Relaxed structures: P63mc CdS(10-10) on P-31m PbSb2O6(10-11)

4 cells of CdS(10-10) on 3 of PbSb2O6(10-11), with [2-42-3] along [1-10-1]; the film is strained by +4.4% and −4.0% in the plane and +0.3% along its normal. The learned potential PET-MAD placed the film on the substrate, for up to three pairs of terminations. DFT then relaxed up to 6 Å on each side of the interface, with the rest of the substrate held and the rest of the film rigid, and the same atoms of each slab alone.

The interface (48 Cd, 108 O, 18 Pb, 48 S and 36 Sb atoms), relaxed in r2SCAN+rVV10:
258
Lattice="-7.9699 -7.0566 0 7.9699 -7.0566 0 0 0 53.76" pbc="T T F"
O -1.534 -11.132 6.552
O -3.123 -6.812 6.642
O 2.19 -6.812 6.642
O 7.504 -6.812 6.642
O -4.191 -4.076 6.552
O 1.122 -4.076 6.552
O 1.042 -10.464 7.242
O -1.614 -3.407 7.242
O 3.699 -3.407 7.242
Sb -0.001 -12.167 7.268
Sb -2.658 -5.11 7.268
Sb 2.656 -5.11 7.268
Pb -5.054 -7.88 7.588
Pb 0.26 -7.88 7.588
Pb 5.573 -7.88 7.588
O -6.205 -5.714 8.026
O -0.892 -5.713 8.026
O 4.421 -5.713 8.026
Sb -2.603 -10.994 8.193
Sb 2.71 -10.994 8.193
Sb 0.054 -3.937 8.193
O -2.007 -9.138 8.633
O 3.306 -9.138 8.633
O 0.65 -2.082 8.633
O -1 -11.974 8.945
O -3.656 -4.917 8.945
O 1.657 -4.917 8.945
O -4.318 -8.009 9.936
O 0.995 -8.009 9.936
O 6.309 -8.009 9.936
O -3.32 -10.801 10.065
O 1.994 -10.801 10.065
O -0.663 -3.745 10.065
Sb -2.65 -8.982 10.514
Sb 2.663 -8.982 10.514
Sb 0.007 -1.926 10.514
O -6.972 -7.279 10.827
O -1.659 -7.279 10.827
O 3.654 -7.279 10.827
Pb 0.033 -11.973 11.169
Pb -2.624 -4.916 11.169
Pb 2.689 -4.916 11.169
O -1.008 -9.674 11.417
O 4.305 -9.674 11.417
O 1.649 -2.618 11.417
Sb -5.313 -7.973 11.697
Sb 0 -7.973 11.697
Sb 5.313 -7.973 11.697
O -4.672 -6.135 12.139
O 0.641 -6.134 12.139
O 5.954 -6.134 12.139
O -3.664 -8.95 12.258
O 1.649 -8.95 12.258
O -1.008 -1.894 12.258
O 1.008 -12.053 13.462
O -1.649 -4.996 13.462
O 3.664 -4.996 13.462
O -5.954 -7.812 13.582
O -0.641 -7.812 13.582
O 4.672 -7.812 13.582
Sb -5.313 -5.973 14.023
Sb 0 -5.973 14.023
Sb 5.313 -5.973 14.023
O -1.649 -11.329 14.304
O -4.305 -4.272 14.304
O 1.008 -4.272 14.304
Pb -2.657 -9.001 14.605
Pb 2.657 -9.001 14.605
Pb 0 -1.945 14.605
O -3.664 -6.674 14.905
O 1.649 -6.674 14.905
O 6.962 -6.674 14.905
Sb 0 -12.03 15.186
Sb -2.657 -4.973 15.186
Sb 2.657 -4.973 15.186
O 0.641 -10.191 15.627
O -2.016 -3.134 15.627
O 3.297 -3.134 15.627
O -6.321 -5.95 15.747
O -1.008 -5.95 15.747
O 4.305 -5.95 15.747
O -1.649 -9.052 16.951
O 3.664 -9.052 16.951
O 1.008 -1.996 16.951
O -0.641 -11.868 17.07
O -3.297 -4.812 17.07
O 2.016 -4.812 17.07
Sb 0 -10.029 17.512
Sb -2.657 -2.973 17.512
Sb 2.657 -2.973 17.512
O -4.305 -8.329 17.793
O 1.008 -8.329 17.793
O 6.321 -8.328 17.793
Pb -5.313 -6.001 18.093
Pb 0 -6.001 18.093
Pb 5.313 -6.001 18.093
O -3.664 -10.73 18.394
O 1.649 -10.73 18.394
O -1.008 -3.673 18.394
Sb -2.657 -9.029 18.675
Sb 2.657 -9.029 18.675
Sb 0 -1.972 18.675
O -7.329 -7.19 19.116
O -2.016 -7.19 19.116
O 3.297 -7.19 19.116
O -1.008 -10.006 19.235
O 4.305 -10.006 19.235
O 1.649 -2.949 19.235
O -4.305 -6.052 20.44
O 1.008 -6.052 20.44
O 6.321 -6.052 20.44
O -3.297 -8.868 20.559
O 2.016 -8.868 20.559
O -0.641 -1.811 20.559
Sb 0 -14.085 21
Sb -2.657 -7.029 21
Sb 2.657 -7.029 21
O 0.989 -12.38 21.25
O 3.64 -5.326 21.245
O -1.663 -5.312 21.283
Pb -0.029 -10.043 21.586
Pb -2.66 -3.001 21.636
Pb 2.635 -3.021 21.628
O 4.312 -7.725 21.846
O -6.331 -7.712 21.904
O -1.003 -7.689 21.899
Sb -5.334 -5.997 22.146
Sb 5.285 -6.014 22.13
Sb -0.005 -5.967 22.179
O -2.077 -11.232 22.534
O -4.707 -4.173 22.571
O -3.67 -6.986 22.738
O 1.662 -6.969 22.749
O 6.962 -6.99 22.729
O 0.647 -4.151 22.675
O -4.393 -10.182 23.912
O 0.988 -10.029 23.854
O -1.642 -3.004 23.929
O 4.645 -5.899 23.983
O -6.021 -5.832 23.997
O -0.621 -5.852 24.054
Sb -2.702 -11.11 24.434
Sb 2.601 -11.038 24.463
Sb -0.036 -4.008 24.601
O -1.747 -9.369 24.677
O 3.615 -9.328 24.67
Pb -2.752 -7.07 24.922
Pb 7.891 -7.029 24.866
Pb 2.458 -7.082 24.982
O 0.965 -2.311 24.954
O -0.983 -11.761 25.173
O -3.711 -4.679 25.279
O 1.624 -4.691 25.482
Sb -0.062 -9.987 25.571
Sb -2.708 -2.927 25.641
Sb 2.719 -2.97 25.729
O -4.629 -8.169 25.851
O 0.493 -8.145 25.923
O 1.524 -11.061 26.124
O 5.891 -8.213 26.072
O -1.181 -4.073 26.216
O 4.359 -4.072 26.158
S 3.748 -10.02 27.85
Cd -0.507 -7.496 27.8
Cd 7.043 -7.636 27.887
Cd -4.736 -7.406 27.905
S -0.771 -10.049 27.954
S 2.753 -2.871 28.231
Cd 3.526 -7.68 28.477
Cd -3 -10.971 28.742
Cd 1.485 -11.049 28.702
S -6.792 -6.484 28.909
S -2.589 -6.688 28.992
S -0.654 -2.668 29.05
S 1.374 -6.72 29.233
S 5.379 -6.345 29.27
Cd -2.53 -4.2 29.272
Cd 1.113 -4.285 29.489
S -2.675 -10.274 31.317
S 1.333 -10.348 31.264
Cd -6.69 -7.592 31.294
Cd -2.679 -7.758 31.46
Cd 5.334 -7.712 31.49
Cd 1.307 -7.856 31.597
S -2.726 -3.175 31.602
S 1.356 -3.075 31.703
Cd -0.681 -11.226 32.664
S -4.663 -6.745 32.685
S -0.679 -6.745 32.685
S 3.306 -6.745 32.685
S 7.291 -6.745 32.685
Cd -4.666 -4.169 32.664
Cd -0.681 -4.169 32.664
Cd 3.304 -4.169 32.664
S -0.68 -10.274 35.019
S 3.305 -10.274 35.019
Cd -4.663 -7.695 35.04
Cd -0.678 -7.695 35.04
Cd 3.307 -7.695 35.04
S -0.68 -3.217 35.019
S 3.305 -3.217 35.019
Cd -0.678 -0.638 35.04
Cd -2.674 -11.226 36.267
Cd 1.312 -11.226 36.267
S -6.656 -6.745 36.288
S -2.671 -6.745 36.288
S 1.314 -6.745 36.288
S 5.299 -6.745 36.288
Cd -2.673 -4.169 36.267
Cd 1.311 -4.169 36.267
S -2.673 -10.274 38.623
S 1.312 -10.274 38.623
Cd -6.656 -7.695 38.643
Cd -2.671 -7.695 38.643
Cd 1.314 -7.695 38.643
Cd 5.299 -7.695 38.643
S -2.673 -3.217 38.623
S 1.312 -3.217 38.623
Cd -0.681 -11.226 39.87
S -4.663 -6.745 39.892
S -0.679 -6.745 39.892
S 3.306 -6.745 39.892
S 7.291 -6.745 39.892
Cd -4.666 -4.169 39.87
Cd -0.681 -4.169 39.87
Cd 3.304 -4.169 39.87
S -0.68 -10.274 42.226
S 3.305 -10.274 42.226
Cd -4.663 -7.695 42.246
Cd -0.678 -7.695 42.246
Cd 3.307 -7.695 42.246
S -0.68 -3.217 42.226
S 3.305 -3.217 42.226
Cd -0.678 -0.638 42.246
Cd -2.673 -11.289 43.4
Cd 1.312 -11.289 43.4
Cd -2.673 -4.232 43.4
Cd 1.312 -4.232 43.4
S -6.656 -6.786 43.524
S -2.671 -6.786 43.524
S 1.314 -6.786 43.524
S 5.299 -6.786 43.524
S -2.674 -10.378 45.8
S 1.311 -10.378 45.8
S -2.674 -3.321 45.8
S 1.311 -3.321 45.8
Cd -6.653 -7.76 45.938
Cd -2.669 -7.76 45.938
Cd 1.316 -7.76 45.938
Cd 5.301 -7.76 45.938
Cd -0.682 -11.751 46.446
Cd -4.667 -4.694 46.446
Cd -0.682 -4.694 46.446
Cd 3.303 -4.694 46.446
S -4.661 -6.97 47.221
S -0.676 -6.97 47.221
S 3.308 -6.97 47.221
S 7.293 -6.97 47.221

The strained slab of P63mc CdS(10-10) alone (48 Cd and 48 S atoms), relaxed in r2SCAN+rVV10:
96
Lattice="-7.9699 -7.0566 0 7.9699 -7.0566 0 0 0 33.6" pbc="T T F"
S -0.678 -10.557 7.037
S 3.306 -10.558 7.036
S -0.676 -3.501 7.038
S 3.311 -3.501 7.038
Cd -4.656 -8.282 7.814
Cd -0.671 -8.28 7.812
Cd 3.313 -8.283 7.813
Cd -0.672 -1.225 7.813
Cd -2.668 -11.355 8.313
Cd 1.315 -11.354 8.313
Cd -2.669 -4.297 8.313
Cd 1.316 -4.296 8.313
S -6.65 -6.914 8.46
S -2.664 -6.913 8.46
S 1.318 -6.911 8.46
S 5.303 -6.914 8.46
S -2.668 -10.387 10.734
S 1.316 -10.388 10.733
S -2.666 -3.33 10.734
S 1.316 -3.33 10.735
Cd -6.65 -7.834 10.854
Cd -2.666 -7.834 10.854
Cd 1.319 -7.833 10.855
Cd 5.304 -7.833 10.854
Cd -0.676 -11.297 12.007
S -4.659 -6.815 12.029
S -0.674 -6.815 12.029
S 3.311 -6.815 12.029
S 7.296 -6.815 12.029
Cd -4.661 -4.24 12.007
Cd -0.676 -4.24 12.007
Cd 3.309 -4.24 12.007
S -0.675 -10.344 14.363
S 3.31 -10.344 14.363
Cd -4.658 -7.766 14.383
Cd -0.673 -7.766 14.383
Cd 3.311 -7.766 14.383
S -0.675 -3.288 14.363
S 3.31 -3.288 14.363
Cd -0.673 -0.709 14.383
Cd -2.669 -11.297 15.61
Cd 1.316 -11.297 15.61
S -6.651 -6.815 15.632
S -2.666 -6.815 15.632
S 1.319 -6.815 15.632
S 5.304 -6.815 15.632
Cd -2.669 -4.24 15.61
Cd 1.316 -4.24 15.61
S -2.668 -10.344 17.966
S 1.317 -10.344 17.966
Cd -6.651 -7.766 17.986
Cd -2.666 -7.766 17.986
Cd 1.319 -7.766 17.986
Cd 5.304 -7.766 17.986
S -2.668 -3.288 17.966
S 1.317 -3.288 17.966
Cd -0.676 -11.297 19.214
S -4.659 -6.815 19.235
S -0.674 -6.815 19.235
S 3.311 -6.815 19.235
S 7.296 -6.815 19.235
Cd -4.661 -4.24 19.214
Cd -0.676 -4.24 19.214
Cd 3.309 -4.24 19.214
S -0.675 -10.344 21.569
S 3.31 -10.344 21.569
Cd -4.658 -7.766 21.59
Cd -0.673 -7.766 21.59
Cd 3.311 -7.766 21.59
S -0.675 -3.288 21.569
S 3.31 -3.288 21.569
Cd -0.673 -0.709 21.59
Cd -2.668 -11.36 22.743
Cd 1.317 -11.36 22.743
Cd -2.668 -4.303 22.743
Cd 1.317 -4.303 22.743
S -6.651 -6.857 22.868
S -2.666 -6.857 22.868
S 1.319 -6.857 22.868
S 5.304 -6.857 22.868
S -2.669 -10.449 25.144
S 1.316 -10.449 25.144
S -2.669 -3.392 25.144
S 1.316 -3.392 25.144
Cd -6.649 -7.831 25.282
Cd -2.664 -7.831 25.282
Cd 1.321 -7.831 25.282
Cd 5.306 -7.831 25.282
Cd -0.677 -11.822 25.79
Cd -4.662 -4.765 25.79
Cd -0.677 -4.765 25.79
Cd 3.308 -4.765 25.79
S -4.656 -7.041 26.564
S -0.672 -7.041 26.564
S 3.313 -7.041 26.564
S 7.298 -7.041 26.564
